Relaxed structures from a DFT study of interstitial C at the Σ5 (210)[001] symmetric tilt grain boundary in CsCl-type NiAl

They can include metastable forms and reference structures, such as a clean host or a free molecule. Learned potentials proposed many of the starting structures, and made any amorphous part.

A periodic cell (Al88CNi88), relaxed in r2SCAN with the first 24 atoms held:
177
Lattice="5.7275 6.4036 0 -5.7275 6.4036 0 0 0 28.8485" pbc="T T T"
Al -2.148 4.396 0.746
Al 0.716 4.396 0.746
Al 3.58 4.396 0.746
Al 0.716 10.8 0.746
Ni -3.58 6.177 1.605
Ni -0.716 6.177 1.605
Ni 2.148 6.177 1.605
Ni 5.012 6.177 1.605
Al 0.716 1.721 1.888
Al -2.148 8.125 1.888
Al 0.716 8.125 1.888
Al 3.58 8.125 1.888
Ni -2.148 4.043 27.233
Ni 0.716 4.044 27.233
Ni 3.58 4.043 27.233
Ni 0.716 10.447 27.233
Al -0.716 2.226 28.099
Al -3.58 8.63 28.099
Al -0.716 8.63 28.099
Al 2.148 8.63 28.099
Ni -5.012 6.721 28.502
Ni -2.148 6.721 28.502
Ni 0.716 6.721 28.502
Ni 3.58 6.721 28.502
Ni -0.715 3.615 2.634
Ni 2.148 3.614 2.634
Ni -0.716 10.018 2.634
Ni 2.148 10.019 2.635
Al -2.147 5.54 3.383
Al 0.716 5.539 3.383
Al 3.58 5.539 3.383
Al 0.716 11.943 3.383
Ni -0.717 1.116 3.917
Ni -3.58 7.521 3.917
Ni -0.716 7.52 3.917
Ni 2.148 7.52 3.918
Al -2.148 2.991 4.57
Al 0.716 2.992 4.571
Al -2.148 9.395 4.571
Al 0.715 9.395 4.57
Ni -3.58 4.888 5.251
Ni -0.717 4.889 5.254
Ni 2.147 4.888 5.253
Ni -0.716 11.293 5.254
Al -5.012 6.832 5.859
Al -2.149 6.832 5.859
Al 0.714 6.83 5.86
Al 3.579 6.83 5.86
Ni -0.718 2.332 6.475
Ni -3.581 8.736 6.477
Ni -0.716 8.736 6.475
Ni 2.147 8.732 6.473
Al -2.15 4.265 7.154
Al 0.713 4.266 7.156
Al 3.58 4.266 7.156
Al 0.716 10.668 7.154
Ni -3.581 6.201 7.787
Ni -0.721 6.203 7.791
Ni 2.146 6.202 7.792
Ni 5.012 6.203 7.791
Al 0.714 1.719 8.417
Al -2.151 8.122 8.417
Al 0.714 8.118 8.417
Al 3.577 8.118 8.417
Ni -0.728 3.654 9.067
Ni 2.145 3.657 9.062
Ni -0.71 10.058 9.066
Ni 2.145 10.053 9.062
Al -2.157 5.562 9.715
Al 0.709 5.561 9.714
Al 3.581 5.561 9.714
Al 0.72 11.966 9.715
Ni -0.716 1.068 10.354
Ni -3.583 7.478 10.361
Ni -0.722 7.471 10.353
Ni 2.145 7.468 10.359
Al -2.161 2.997 10.943
Al 0.708 3.008 10.933
Al -2.147 9.412 10.932
Al 0.722 9.401 10.943
Ni -0.735 4.895 11.647
Ni 2.144 4.896 11.641
Ni -0.703 11.299 11.646
Ni -3.583 4.894 11.666
Al -5.007 6.833 12.293
Al -2.159 6.833 12.293
Al 0.711 6.818 12.296
Al 3.578 6.818 12.296
Ni -0.723 2.35 12.757
Ni 2.144 8.737 12.794
Ni -3.583 8.782 12.764
Ni -0.717 8.754 12.756
Al -2.156 4.15 13.631
Al 0.698 4.175 13.601
Al 3.591 4.177 13.599
Al 0.717 10.553 13.631
Ni -3.583 6.043 14.093
Ni 2.144 6.037 14.083
Ni -0.74 6.057 14.061
Ni 5.03 6.057 14.061
Al -3.586 8.299 15.028
Al -0.838 1.957 15.076
Al -0.604 8.361 15.076
Al 2.143 8.367 15.159
Ni -5.06 6.645 16.044
Ni -2.108 6.645 16.043
Ni 0.701 6.581 16.041
Ni 3.586 6.58 16.041
Al -3.583 4.711 16.31
Al -0.792 4.692 16.285
Al 2.143 4.732 16.323
Al -0.648 11.097 16.284
C 2.143 2.795 16.853
Ni 0.353 2.731 17.018
Ni -1.794 9.135 17.019
Ni -2.208 2.765 17.055
Ni 0.767 9.169 17.054
Al 2.144 7.213 17.844
Al -3.582 7.265 17.824
Al -0.66 7.204 17.873
Al 4.948 7.203 17.873
Ni 0.692 5.247 18.376
Ni 3.597 5.246 18.375
Ni -2.158 5.3 18.363
Ni 0.72 11.704 18.362
Al 2.145 3.347 18.956
Al 2.145 9.797 19.026
Al -0.773 3.379 19.05
Al -0.665 9.783 19.05
Ni 0.713 1.453 19.743
Ni -2.151 7.858 19.743
Ni 0.734 7.886 19.749
Ni 3.555 7.886 19.747
Al -3.582 5.938 20.329
Al -0.715 5.929 20.33
Al 2.145 5.921 20.305
Al 5.006 5.928 20.33
Ni -2.163 4.026 20.947
Ni 0.721 4.005 20.89
Ni 3.571 4.006 20.89
Ni 0.728 10.428 20.946
Al -0.722 2.098 21.628
Al -3.581 8.494 21.621
Al -0.715 8.502 21.628
Al 2.146 8.508 21.643
Ni -5.022 6.56 22.266
Ni -2.141 6.561 22.267
Ni 0.723 6.562 22.252
Ni 3.568 6.562 22.251
Al -3.581 4.65 22.884
Al -0.706 4.644 22.866
Al 2.146 4.639 22.857
Al -0.729 11.047 22.865
Ni -2.145 2.721 23.545
Ni 0.715 2.715 23.529
Ni -2.149 9.119 23.53
Ni 0.711 9.125 23.545
Al -0.723 0.817 24.178
Al -3.581 7.222 24.18
Al -0.711 7.221 24.178
Al 2.147 7.221 24.177
Ni -2.142 5.315 24.796
Ni 0.721 5.308 24.797
Ni 3.573 5.307 24.797
Ni 0.708 11.719 24.796
Al -0.712 3.386 25.405
Al 2.147 3.382 25.403
Al -0.721 9.789 25.405
Al 2.147 9.791 25.407
Ni 0.715 1.498 26.113
Ni -2.148 7.902 26.114
Ni 0.716 7.905 26.112
Ni 3.579 7.905 26.112
Al -3.58 5.962 26.732
Al -0.714 5.962 26.732
Al 2.148 5.962 26.732
Al 5.009 5.962 26.732

A slab (Al88CNi88), relaxed in r2SCAN with the first 24 atoms held:
177
Lattice="5.7275 6.4036 0 -5.7275 6.4036 0 0 0 40.62" pbc="T T F"
Ni -2.148 4.039 18.481
Ni 0.717 4.04 18.481
Ni 3.581 4.039 18.481
Ni 0.717 10.443 18.481
Al -0.716 2.218 19.343
Al -3.579 8.622 19.343
Al -0.715 8.622 19.343
Al 2.149 8.622 19.343
Ni -5.011 6.712 19.749
Ni -2.147 6.712 19.749
Ni 0.717 6.712 19.749
Ni 3.58 6.712 19.749
Al -2.148 4.391 20.841
Al 0.717 4.391 20.841
Al 3.581 4.391 20.841
Al 0.717 10.795 20.841
Ni -3.579 6.17 21.699
Ni -0.716 6.17 21.699
Ni 2.149 6.17 21.699
Ni 5.013 6.17 21.699
Al 0.717 1.718 21.979
Al -2.147 8.121 21.979
Al 0.717 8.121 21.979
Al 3.58 8.121 21.979
Al -0.721 1.963 6.501
Al -3.585 8.366 6.501
Al -0.722 8.366 6.501
Al 2.143 8.366 6.501
Ni -5.017 6.614 7.212
Ni -2.153 6.614 7.212
Ni 0.71 6.615 7.211
Ni 3.575 6.614 7.211
Al -3.585 4.705 7.622
Al -0.721 4.705 7.622
Al 2.142 4.706 7.622
Al -0.722 11.109 7.622
Ni -2.153 2.812 8.293
Ni 0.711 2.812 8.293
Ni -2.154 9.216 8.293
Ni 0.71 9.216 8.292
Al -0.72 0.846 9.044
Al -3.584 7.249 9.044
Al -0.721 7.249 9.044
Al 2.143 7.249 9.044
Ni -2.152 5.288 9.628
Ni 0.712 5.288 9.629
Ni 3.576 5.288 9.628
Ni 0.712 11.692 9.628
Al -0.72 3.383 10.254
Al 2.144 3.383 10.254
Al -0.72 9.787 10.254
Al 2.144 9.787 10.254
Ni 0.712 1.473 10.949
Ni -2.151 7.876 10.949
Ni 0.712 7.876 10.949
Ni 3.576 7.877 10.949
Al -3.582 5.945 11.555
Al -0.719 5.945 11.555
Al 2.145 5.945 11.555
Al 5.009 5.945 11.555
Ni -2.15 4.027 12.177
Ni 0.714 4.027 12.177
Ni 3.578 4.027 12.178
Ni 0.714 10.431 12.177
Al -0.718 2.104 12.848
Al -3.582 8.507 12.849
Al -0.718 8.507 12.849
Al 2.146 8.507 12.848
Ni -5.013 6.573 13.493
Ni -2.149 6.573 13.493
Ni 0.715 6.573 13.493
Ni 3.578 6.573 13.493
Al -3.581 4.657 14.11
Al -0.717 4.657 14.11
Al 2.147 4.657 14.11
Al -0.717 11.061 14.11
Ni -2.149 2.728 14.761
Ni 0.715 2.728 14.76
Ni -2.148 9.132 14.761
Ni 0.716 9.132 14.761
Al -0.716 0.827 15.415
Al -3.58 7.231 15.415
Al -0.716 7.231 15.415
Al 2.147 7.231 15.415
Ni -2.148 5.318 16.038
Ni 0.716 5.318 16.038
Ni 3.58 5.318 16.038
Ni 0.716 11.722 16.038
Al -0.716 3.387 16.643
Al 2.148 3.387 16.643
Al -0.716 9.791 16.643
Al 2.148 9.791 16.643
Ni 0.716 1.501 17.354
Ni -2.148 7.905 17.354
Ni 0.716 7.905 17.355
Ni 3.58 7.905 17.354
Al -3.579 5.962 17.974
Al -0.716 5.962 17.974
Al 2.148 5.962 17.974
Al 5.012 5.962 17.974
Ni -0.715 3.609 22.729
Ni 2.15 3.609 22.729
Ni -0.714 10.015 22.733
Ni 2.148 10.015 22.732
Al -2.146 5.534 23.485
Al 0.716 5.534 23.483
Al 3.58 5.534 23.485
Al 0.717 11.939 23.485
Ni -0.717 1.115 24.011
Ni -3.578 7.518 24.012
Ni -0.715 7.518 24.012
Ni 2.146 7.518 24.011
Al -2.149 2.988 24.671
Al 0.716 2.987 24.669
Al -2.146 9.392 24.671
Al 0.716 9.393 24.672
Ni -3.577 4.888 25.372
Ni -0.713 4.881 25.365
Ni 2.144 4.881 25.364
Ni -0.719 11.291 25.372
Al -5.012 6.827 25.953
Al -2.14 6.827 25.954
Al 0.715 6.825 25.958
Al 3.571 6.828 25.954
Ni -0.718 2.33 26.578
Ni -3.578 8.733 26.578
Ni -0.711 8.733 26.582
Ni 2.141 8.733 26.582
Al -2.144 4.247 27.272
Al 0.715 4.249 27.273
Al 3.573 4.247 27.272
Al 0.715 10.649 27.275
Ni -3.568 6.179 27.87
Ni -0.709 6.185 27.895
Ni 2.137 6.185 27.895
Ni 4.997 6.179 27.869
Al 0.714 1.698 28.501
Al -2.138 8.11 28.508
Al 0.714 8.112 28.531
Al 3.566 8.111 28.508
Ni -0.713 3.609 29.199
Ni 2.14 3.609 29.198
Ni -0.729 10.014 29.204
Ni 2.157 10.014 29.204
Al -2.139 5.541 29.813
Al 3.566 5.541 29.811
Al 0.713 5.552 29.824
Al 0.714 11.929 29.771
Ni -0.74 1.065 30.375
Ni -3.562 7.468 30.376
Ni -0.723 7.485 30.454
Ni 2.149 7.485 30.453
Al 0.713 2.984 31.136
Al 0.713 9.403 31.138
Al -2.116 2.984 31.159
Al -2.186 9.387 31.159
Ni -3.556 4.907 31.719
Ni -0.705 4.912 31.728
Ni 2.131 4.911 31.727
Ni -0.747 11.31 31.717
Al -5.016 6.798 32.154
Al -2.17 6.9 32.378
Al 0.713 6.901 32.405
Al 3.594 6.901 32.376
Ni -0.737 8.816 33.01
Ni 2.163 8.817 33.011
Ni -0.582 2.379 33.2
Ni 2.004 2.379 33.199
Al -2.159 4.328 33.736
Al 3.583 4.326 33.735
Al 0.711 10.684 33.738
Al 0.713 4.42 33.759
C 0.711 1.278 34.103
Ni -3.727 6.335 34.102
Ni -0.766 6.262 34.144
Ni 2.193 6.262 34.144
Ni 5.147 6.336 34.101

A slab (Al88CNi88), relaxed in r2SCAN with the first 24 atoms held:
177
Lattice="5.7275 6.4036 0 -5.7275 6.4036 0 0 0 40.62" pbc="T T F"
Ni -2.148 4.039 18.481
Ni 0.717 4.04 18.481
Ni 3.581 4.039 18.481
Ni 0.717 10.443 18.481
Al -0.716 2.218 19.343
Al -3.579 8.622 19.343
Al -0.715 8.622 19.343
Al 2.149 8.622 19.343
Ni -5.011 6.712 19.749
Ni -2.147 6.712 19.749
Ni 0.717 6.712 19.749
Ni 3.58 6.712 19.749
Al -2.148 4.391 20.841
Al 0.717 4.391 20.841
Al 3.581 4.391 20.841
Al 0.717 10.795 20.841
Ni -3.579 6.17 21.699
Ni -0.716 6.17 21.699
Ni 2.149 6.17 21.699
Ni 5.013 6.17 21.699
Al 0.717 1.718 21.979
Al -2.147 8.121 21.979
Al 0.717 8.121 21.979
Al 3.58 8.121 21.979
Al -0.668 2.026 6.501
Al -3.639 8.431 6.5
Al -0.729 8.421 6.511
Al 2.154 8.419 6.511
C 0.71 3.477 6.561
Ni -2.164 6.653 7.185
Ni 0.71 6.683 7.196
Ni 3.587 6.652 7.186
Ni -5.014 6.586 7.267
Al -0.675 4.674 7.489
Al 2.097 4.675 7.489
Al -3.556 4.698 7.593
Al -0.748 11.102 7.593
Ni -2.19 2.8 8.348
Ni -2.114 9.206 8.344
Ni 0.712 9.248 8.318
Ni 0.712 2.707 8.513
Al -3.55 7.228 9.049
Al -0.696 7.246 9.034
Al 2.12 7.245 9.033
Al 4.976 7.226 9.048
Ni -2.107 5.276 9.57
Ni 0.712 5.282 9.595
Ni 3.532 5.276 9.57
Ni 0.714 11.682 9.607
Al -0.739 3.394 10.294
Al 2.165 3.394 10.293
Al -0.716 9.803 10.272
Al 2.141 9.802 10.273
Ni 0.713 1.483 10.898
Ni -2.115 7.873 10.941
Ni 3.542 7.873 10.941
Ni 0.713 7.878 10.961
Al -3.571 5.948 11.538
Al -0.713 5.941 11.549
Al 2.14 5.94 11.549
Al 4.999 5.948 11.538
Ni -2.152 4.035 12.195
Ni 0.714 4.037 12.206
Ni 3.58 4.035 12.194
Ni 0.714 10.449 12.168
Al -0.718 2.101 12.838
Al -3.58 8.505 12.837
Al -0.714 8.512 12.857
Al 2.143 8.513 12.856
Ni -5.013 6.586 13.461
Ni -2.149 6.575 13.486
Ni 0.716 6.571 13.497
Ni 3.579 6.575 13.486
Al -3.588 4.665 14.114
Al -0.722 4.658 14.118
Al 2.154 4.658 14.117
Al -0.709 11.068 14.114
Ni -2.148 2.724 14.763
Ni 0.716 2.728 14.761
Ni -2.148 9.127 14.763
Ni 0.716 9.13 14.77
Al -0.711 0.823 15.405
Al -3.585 7.226 15.405
Al -0.717 7.229 15.416
Al 2.15 7.229 15.416
Ni -2.151 5.318 16.043
Ni 0.717 5.318 16.037
Ni 3.585 5.317 16.043
Ni 0.716 11.717 16.055
Al -0.716 3.386 16.644
Al 2.149 3.386 16.644
Al -0.716 9.789 16.645
Al 2.149 9.79 16.645
Ni 0.717 1.499 17.348
Ni 3.583 7.903 17.349
Ni -2.15 7.903 17.35
Ni 0.717 7.903 17.355
Al -3.579 5.962 17.976
Al -0.715 5.962 17.975
Al 2.149 5.962 17.974
Al 5.012 5.962 17.977
Ni -0.715 3.609 22.73
Ni 2.149 3.609 22.73
Ni -0.715 10.013 22.731
Ni 2.149 10.013 22.731
Al -2.147 5.535 23.484
Al 0.717 5.535 23.484
Al 3.581 5.535 23.484
Al 0.717 11.938 23.484
Ni -0.715 1.115 24.012
Ni -3.58 7.519 24.011
Ni -0.716 7.518 24.012
Ni 2.148 7.518 24.012
Al -2.147 2.99 24.673
Al 0.716 2.99 24.673
Al -2.148 9.394 24.673
Al 0.716 9.394 24.673
Ni -3.58 4.888 25.365
Ni -0.716 4.889 25.365
Ni 2.148 4.889 25.365
Ni -0.716 11.292 25.365
Al -5.012 6.832 25.957
Al -2.148 6.832 25.958
Al 0.715 6.832 25.958
Al 3.579 6.832 25.958
Ni -0.716 2.334 26.586
Ni -3.58 8.738 26.587
Ni -0.716 8.738 26.587
Ni 2.147 8.738 26.586
Al -2.149 4.257 27.27
Al 0.715 4.257 27.27
Al 3.579 4.257 27.27
Al 0.715 10.66 27.269
Ni -3.581 6.195 27.889
Ni -0.717 6.195 27.889
Ni 2.147 6.195 27.889
Ni 5.01 6.195 27.888
Al 0.715 1.71 28.522
Al -2.149 8.114 28.522
Al 0.715 8.114 28.522
Al 3.579 8.114 28.522
Ni -0.718 3.62 29.192
Ni 2.146 3.62 29.192
Ni -0.718 10.024 29.192
Ni 2.146 10.024 29.192
Al -2.15 5.548 29.806
Al 0.714 5.548 29.806
Al 3.578 5.548 29.806
Al 0.714 11.951 29.806
Ni -0.718 1.062 30.435
Ni -3.582 7.465 30.435
Ni -0.718 7.466 30.435
Ni 2.146 7.466 30.435
Al -2.15 2.989 31.121
Al 0.713 2.989 31.122
Al -2.15 9.392 31.121
Al 0.713 9.392 31.121
Ni -3.582 4.915 31.705
Ni -0.719 4.915 31.705
Ni 2.145 4.915 31.705
Ni -0.719 11.318 31.705
Al -5.014 6.876 32.378
Al -2.15 6.877 32.377
Al 0.713 6.876 32.378
Al 3.577 6.877 32.377
Ni -0.719 2.389 32.995
Ni -3.582 8.792 32.995
Ni -0.718 8.792 32.995
Ni 2.145 8.792 32.995
Al -2.15 4.275 33.717
Al 0.714 4.275 33.717
Al 3.577 4.275 33.717
Al 0.713 10.679 33.717
Ni -3.582 6.188 34.12
Ni -0.719 6.188 34.12
Ni 2.146 6.188 34.12
Ni 5.008 6.188 34.12

A slab (Al88CNi88), relaxed in r2SCAN with the first 24 atoms held:
177
Lattice="5.7275 6.4036 0 -5.7275 6.4036 0 0 0 40.62" pbc="T T F"
Ni -2.148 4.039 18.481
Ni 0.717 4.04 18.481
Ni 3.581 4.039 18.481
Ni 0.717 10.443 18.481
Al -0.716 2.218 19.343
Al -3.579 8.622 19.343
Al -0.715 8.622 19.343
Al 2.149 8.622 19.343
Ni -5.011 6.712 19.749
Ni -2.147 6.712 19.749
Ni 0.717 6.712 19.749
Ni 3.58 6.712 19.749
Al -2.148 4.391 20.841
Al 0.717 4.391 20.841
Al 3.581 4.391 20.841
Al 0.717 10.795 20.841
Ni -3.579 6.17 21.699
Ni -0.716 6.17 21.699
Ni 2.149 6.17 21.699
Ni 5.013 6.17 21.699
Al 0.717 1.718 21.979
Al -2.147 8.121 21.979
Al 0.717 8.121 21.979
Al 3.58 8.121 21.979
Al -0.721 1.966 6.499
Al -3.585 8.369 6.499
Al -0.722 8.369 6.499
Al 2.143 8.369 6.499
Ni -5.017 6.617 7.209
Ni -2.153 6.617 7.209
Ni 0.711 6.618 7.209
Ni 3.575 6.617 7.209
Al -3.585 4.708 7.62
Al -0.721 4.709 7.62
Al 2.142 4.709 7.62
Al -0.721 11.112 7.62
Ni -2.153 2.815 8.291
Ni 0.71 2.816 8.291
Ni -2.154 9.219 8.291
Ni 0.71 9.219 8.291
Al -0.721 0.848 9.042
Al -3.584 7.252 9.042
Al -0.721 7.252 9.042
Al 2.143 7.252 9.042
Ni -2.152 5.291 9.627
Ni 0.712 5.291 9.627
Ni 3.576 5.291 9.627
Ni 0.712 11.694 9.627
Al -0.72 3.386 10.253
Al 2.144 3.386 10.253
Al -0.719 9.789 10.252
Al 2.144 9.789 10.252
Ni 0.712 1.475 10.948
Ni -2.151 7.879 10.948
Ni 0.712 7.879 10.948
Ni 3.576 7.879 10.948
Al -3.582 5.947 11.554
Al -0.719 5.947 11.554
Al 2.145 5.947 11.554
Al 5.009 5.947 11.554
Ni -2.15 4.029 12.176
Ni 0.714 4.029 12.176
Ni 3.578 4.029 12.176
Ni 0.714 10.433 12.176
Al -0.718 2.105 12.847
Al -3.582 8.509 12.847
Al -0.718 8.509 12.847
Al 2.146 8.509 12.847
Ni -5.013 6.575 13.492
Ni -2.149 6.574 13.492
Ni 0.715 6.575 13.492
Ni 3.579 6.574 13.492
Al -3.581 4.658 14.109
Al -0.717 4.658 14.109
Al 2.147 4.658 14.109
Al -0.717 11.062 14.109
Ni -2.148 2.729 14.76
Ni 0.715 2.729 14.76
Ni -2.148 9.133 14.76
Ni 0.715 9.133 14.759
Al -0.716 0.828 15.415
Al -3.58 7.232 15.415
Al -0.716 7.232 15.414
Al 2.148 7.232 15.414
Ni -2.148 5.318 16.038
Ni 0.716 5.319 16.038
Ni 3.58 5.319 16.038
Ni 0.716 11.722 16.038
Al -0.716 3.388 16.643
Al 2.148 3.388 16.643
Al -0.715 9.791 16.643
Al 2.148 9.791 16.643
Ni 0.716 1.502 17.354
Ni -2.147 7.905 17.354
Ni 0.716 7.905 17.354
Ni 3.58 7.905 17.354
Al -3.579 5.962 17.973
Al -0.716 5.962 17.973
Al 2.148 5.962 17.973
Al 5.012 5.962 17.973
Ni -0.716 3.609 22.73
Ni 2.15 3.609 22.729
Ni -0.713 10.013 22.729
Ni 2.148 10.013 22.729
Al -2.146 5.534 23.483
Al 0.717 5.533 23.484
Al 3.579 5.534 23.483
Al 0.717 11.939 23.481
Ni -0.721 1.112 24.014
Ni -3.575 7.516 24.014
Ni -0.711 7.516 24.014
Ni 2.143 7.516 24.014
Al -2.154 2.988 24.668
Al 0.716 2.985 24.666
Al -2.141 9.391 24.668
Al 0.716 9.393 24.673
Ni -3.581 4.889 25.36
Ni -0.716 4.88 25.363
Ni 2.148 4.879 25.363
Ni -0.716 11.293 25.36
Al -5.013 6.828 25.952
Al -2.141 6.824 25.96
Al 0.715 6.822 25.964
Al 3.572 6.824 25.96
Ni -0.725 2.326 26.564
Ni -3.572 8.73 26.564
Ni -0.711 8.732 26.587
Ni 2.142 8.732 26.587
Al 0.715 4.25 27.266
Al -2.154 4.252 27.267
Al 3.583 4.252 27.266
Al 0.715 10.658 27.266
Ni -3.583 6.197 27.886
Ni -0.717 6.175 27.904
Ni 2.145 6.175 27.904
Ni 5.011 6.197 27.886
Al 0.714 1.722 28.489
Al -2.142 8.109 28.516
Al 0.714 8.097 28.529
Al 3.571 8.109 28.516
Ni -0.72 3.626 29.183
Ni 2.147 3.626 29.183
Ni -0.714 10.015 29.189
Ni 2.14 10.014 29.189
Al -2.162 5.544 29.809
Al 0.713 5.536 29.842
Al 3.589 5.544 29.809
Al 0.713 11.947 29.797
Ni -0.694 1.095 30.4
Ni -3.606 7.498 30.4
Ni -0.717 7.443 30.456
Ni 2.143 7.443 30.456
Al -2.15 2.986 31.1
Al 0.713 3.025 31.105
Al -2.153 9.39 31.1
Al 0.712 9.352 31.121
Ni -3.609 4.885 31.695
Ni -0.694 11.289 31.696
Ni -0.762 4.927 31.762
Ni 2.186 4.928 31.762
Al -2.231 6.879 32.322
Al 3.655 6.879 32.32
Al -5.015 6.875 32.352
Al 0.711 6.837 32.456
Ni -0.694 2.397 32.965
Ni 2.119 2.397 32.965
Ni -0.758 8.727 32.961
Ni 2.181 8.726 32.961
Al -2.221 4.164 33.727
Al 0.712 4.244 33.735
Al 3.644 4.164 33.728
Al 0.712 10.579 33.71
Ni -3.622 6.099 34.086
Ni 5.045 6.1 34.086
Ni -1 6.143 34.166
Ni 2.424 6.145 34.165
C 0.712 6.192 34.532
